Relaxed structures: P63/mmc Mg(0001) on P213 RhSi(100)

15 cells of Mg(0001) on 6 of RhSi(100), with [11-20] along [010]; the film is strained by +3.1% and −0.7% in the plane and −0.5% along its normal. The learned potential PET-MAD placed the film on the substrate, for up to three pairs of terminations. DFT then relaxed up to 6 Å on each side of the interface, with the rest of the substrate held and the rest of the film rigid, and the same atoms of each slab alone.

The interface (Mg75Rh60Si60), relaxed in r2SCAN+rVV10:
195
Lattice="-9.3552 0 0 -4.6776 -14.0327 0 0 0 35.84" pbc="T T F"
Si -9.866 -12.108 6.698
Si -5.188 -12.108 6.698
Rh -12.154 -11.31 6.717
Rh -7.477 -11.31 6.717
Si -9.866 -7.431 6.698
Si -5.188 -7.431 6.698
Rh -7.477 -6.633 6.717
Rh -2.799 -6.633 6.717
Si -9.866 -2.753 6.698
Si -5.188 -2.753 6.698
Rh -7.477 -1.955 6.717
Rh -2.799 -1.955 6.717
Si -12.105 -13.623 7.364
Si -7.427 -13.623 7.364
Si -12.105 -8.945 7.364
Si -7.427 -8.945 7.364
Si -7.427 -4.268 7.364
Si -2.75 -4.268 7.364
Rh -9.792 -9.763 7.497
Rh -5.114 -9.763 7.497
Rh -9.792 -5.085 7.497
Rh -5.114 -5.085 7.497
Rh -5.114 -0.408 7.497
Rh -0.437 -0.408 7.497
Si -11.26 -11.263 8.913
Si -6.582 -11.263 8.913
Si -11.26 -6.585 8.913
Si -6.582 -6.585 8.913
Si -6.582 -1.907 8.913
Si -1.905 -1.907 8.913
Rh -8.931 -12.142 8.968
Rh -4.253 -12.142 8.968
Rh -8.931 -7.464 8.968
Rh -4.253 -7.464 8.968
Rh -8.931 -2.787 8.968
Rh -4.253 -2.787 8.968
Rh -11.261 -13.583 9.806
Rh -6.584 -13.583 9.806
Si -8.924 -9.784 9.772
Si -4.247 -9.784 9.772
Rh -11.261 -8.905 9.806
Rh -6.584 -8.905 9.806
Si -8.924 -5.106 9.772
Si -4.247 -5.106 9.772
Rh -6.584 -4.228 9.806
Rh -1.906 -4.228 9.806
Si -8.924 -0.428 9.772
Si -4.247 -0.428 9.772
Rh -12.139 -11.236 11.239
Rh -7.461 -11.236 11.239
Rh -7.461 -6.558 11.239
Rh -2.784 -6.558 11.239
Rh -7.461 -1.881 11.239
Rh -2.784 -1.881 11.239
Si -9.794 -12.124 11.254
Si -5.116 -12.124 11.254
Si -9.794 -7.446 11.254
Si -5.116 -7.446 11.254
Si -9.794 -2.769 11.254
Si -5.116 -2.769 11.254
Si -12.131 -13.602 12.109
Si -7.454 -13.596 12.098
Rh -9.808 -9.808 12.12
Rh -5.138 -9.804 12.122
Si -12.143 -8.925 12.091
Si -7.456 -8.922 12.1
Rh -9.801 -5.14 12.122
Rh -5.14 -5.131 12.122
Si -7.453 -4.252 12.104
Si -2.784 -4.247 12.082
Rh -0.452 -0.459 12.127
Rh -5.139 -0.45 12.126
Rh -4.235 -12.175 13.543
Rh -8.897 -2.817 13.549
Rh -4.249 -2.805 13.55
Rh -8.911 -12.162 13.553
Si -11.264 -11.277 13.589
Si -6.582 -11.255 13.6
Rh -8.897 -7.481 13.564
Rh -4.249 -7.481 13.56
Si -11.261 -6.594 13.581
Si -6.596 -6.575 13.624
Si -6.59 -1.904 13.598
Si -1.896 -1.905 13.569
Rh -6.544 -13.561 14.448
Si -8.944 -9.805 14.425
Si -4.279 -9.796 14.441
Rh -11.254 -8.901 14.419
Si -4.25 -5.132 14.415
Rh -1.891 -4.228 14.393
Si -4.264 -0.443 14.422
Rh -11.226 -13.575 14.494
Rh -6.571 -8.894 14.471
Si -8.932 -5.118 14.469
Rh -6.573 -4.238 14.48
Si -8.947 -0.414 14.477
Rh -12.243 -11.242 15.849
Rh -2.819 -1.866 15.828
Rh -7.529 -11.231 15.897
Rh -2.826 -6.568 15.866
Si -9.783 -2.756 15.924
Si -5.165 -2.754 15.937
Rh -7.545 -1.852 15.873
Si -9.81 -7.417 15.973
Si -5.146 -7.39 16.023
Rh -7.529 -6.541 15.951
Si -9.835 -12.149 16.067
Si -5.129 -12.133 16.113
Si -7.582 -13.548 16.593
Si -2.853 -4.148 16.576
Rh -9.917 -9.785 16.735
Si -12.207 -8.891 16.65
Si -7.604 -8.935 16.655
Si -12.18 -13.588 16.808
Rh -5.175 -9.7 16.808
Rh -9.946 -5.062 16.771
Rh -5.073 -5.05 16.765
Si -7.513 -4.229 16.792
Rh -5.134 -0.483 16.805
Rh -0.596 -0.434 16.86
Mg -11.996 -10.905 18.555
Mg -1.095 -2.665 18.569
Mg -4.209 -2.545 18.553
Mg -7.235 -2.175 18.599
Mg -8.767 -10.948 18.755
Mg -10.374 -8.071 18.756
Mg -4.249 -8.071 18.831
Mg -2.683 -5.476 18.788
Mg -5.813 -11.037 18.909
Mg -7.172 -7.92 19.017
Mg -7.242 -13.984 19.098
Mg -13.584 -13.7 19.137
Mg -10.43 -13.598 19.122
Mg -8.824 -5.284 19.057
Mg -5.854 -5.13 19.171
Mg -2.638 -3.431 21.277
Mg -7.321 -11.886 21.4
Mg -10.431 -11.777 21.438
Mg -4.172 -11.804 21.441
Mg -11.982 -9.036 21.377
Mg -8.853 -9.034 21.418
Mg -10.451 -6.261 21.449
Mg -8.849 -3.373 21.393
Mg -5.738 -9.054 21.484
Mg -4.197 -6.252 21.452
Mg -7.319 -6.222 21.538
Mg -5.744 -3.331 21.471
Mg -7.305 -0.626 21.509
Mg -4.195 -0.649 21.517
Mg -1.06 -0.676 21.562
Mg -13.543 -13.664 24.009
Mg -10.425 -13.664 24.009
Mg -7.306 -13.664 24.009
Mg -11.984 -10.858 24.009
Mg -8.866 -10.858 24.009
Mg -5.747 -10.858 24.009
Mg -10.425 -8.051 24.009
Mg -7.306 -8.051 24.009
Mg -4.188 -8.051 24.009
Mg -8.866 -5.245 24.009
Mg -5.747 -5.245 24.009
Mg -2.629 -5.245 24.009
Mg -7.306 -2.438 24.009
Mg -4.188 -2.438 24.009
Mg -1.069 -2.438 24.009
Mg -10.425 -11.841 26.59
Mg -7.306 -11.841 26.59
Mg -4.188 -11.841 26.59
Mg -11.984 -9.035 26.59
Mg -8.866 -9.035 26.59
Mg -5.747 -9.035 26.59
Mg -10.425 -6.228 26.59
Mg -7.306 -6.228 26.59
Mg -4.188 -6.228 26.59
Mg -8.866 -3.422 26.59
Mg -5.747 -3.422 26.59
Mg -2.629 -3.422 26.59
Mg -7.306 -0.615 26.59
Mg -4.188 -0.615 26.59
Mg -1.07 -0.615 26.59
Mg -13.544 -13.666 29.191
Mg -10.425 -13.666 29.191
Mg -7.307 -13.666 29.191
Mg -11.985 -10.86 29.191
Mg -8.866 -10.86 29.191
Mg -5.748 -10.86 29.191
Mg -10.425 -8.053 29.191
Mg -7.307 -8.053 29.191
Mg -4.189 -8.053 29.191
Mg -8.866 -5.247 29.191
Mg -5.748 -5.247 29.191
Mg -2.63 -5.247 29.191
Mg -7.307 -2.44 29.191
Mg -4.189 -2.44 29.191
Mg -1.07 -2.44 29.191

The strained slab of P63/mmc Mg(0001) alone (Mg75), relaxed in r2SCAN+rVV10:
75
Lattice="-9.3552 0 0 -4.6776 -14.0327 0 0 0 24" pbc="T T F"
Mg -13.557 -13.674 6.831
Mg -10.439 -13.677 6.821
Mg -7.321 -13.676 6.823
Mg -11.998 -10.868 6.821
Mg -8.881 -10.87 6.819
Mg -5.763 -10.868 6.822
Mg -10.44 -8.062 6.819
Mg -7.319 -8.063 6.821
Mg -4.202 -8.063 6.82
Mg -8.879 -5.257 6.822
Mg -5.761 -5.256 6.822
Mg -2.643 -5.257 6.82
Mg -4.202 -2.451 6.822
Mg -7.322 -2.45 6.822
Mg -1.085 -2.449 6.821
Mg -10.436 -11.86 9.424
Mg -7.318 -11.856 9.421
Mg -4.198 -11.86 9.42
Mg -11.994 -9.053 9.423
Mg -8.876 -9.05 9.419
Mg -5.758 -9.052 9.423
Mg -10.436 -6.247 9.422
Mg -7.317 -6.244 9.422
Mg -4.198 -6.245 9.421
Mg -8.877 -3.439 9.423
Mg -5.759 -3.438 9.424
Mg -2.64 -3.44 9.422
Mg -7.317 -0.634 9.423
Mg -4.199 -0.632 9.421
Mg -1.081 -0.634 9.423
Mg -13.553 -13.672 12
Mg -10.435 -13.672 12
Mg -7.316 -13.672 12
Mg -11.994 -10.866 12
Mg -8.876 -10.866 12
Mg -5.757 -10.866 12
Mg -10.435 -8.059 12
Mg -7.316 -8.059 12
Mg -4.198 -8.059 12
Mg -8.876 -5.253 12
Mg -5.757 -5.253 12
Mg -2.639 -5.253 12
Mg -7.316 -2.446 12
Mg -4.198 -2.446 12
Mg -1.08 -2.446 12
Mg -10.435 -11.85 14.581
Mg -7.317 -11.85 14.581
Mg -4.198 -11.85 14.581
Mg -11.994 -9.043 14.581
Mg -8.876 -9.043 14.581
Mg -5.757 -9.043 14.581
Mg -10.435 -6.236 14.581
Mg -7.317 -6.236 14.581
Mg -4.198 -6.236 14.581
Mg -8.876 -3.43 14.581
Mg -5.758 -3.43 14.581
Mg -2.639 -3.43 14.581
Mg -7.317 -0.623 14.581
Mg -4.198 -0.623 14.581
Mg -1.08 -0.623 14.581
Mg -13.554 -13.675 17.181
Mg -10.436 -13.675 17.181
Mg -7.317 -13.675 17.181
Mg -11.995 -10.868 17.181
Mg -8.877 -10.868 17.181
Mg -5.758 -10.868 17.181
Mg -10.436 -8.061 17.181
Mg -7.317 -8.061 17.181
Mg -4.199 -8.061 17.181
Mg -8.877 -5.255 17.181
Mg -5.758 -5.255 17.181
Mg -2.64 -5.255 17.181
Mg -7.317 -2.448 17.181
Mg -4.199 -2.448 17.181
Mg -1.081 -2.448 17.181
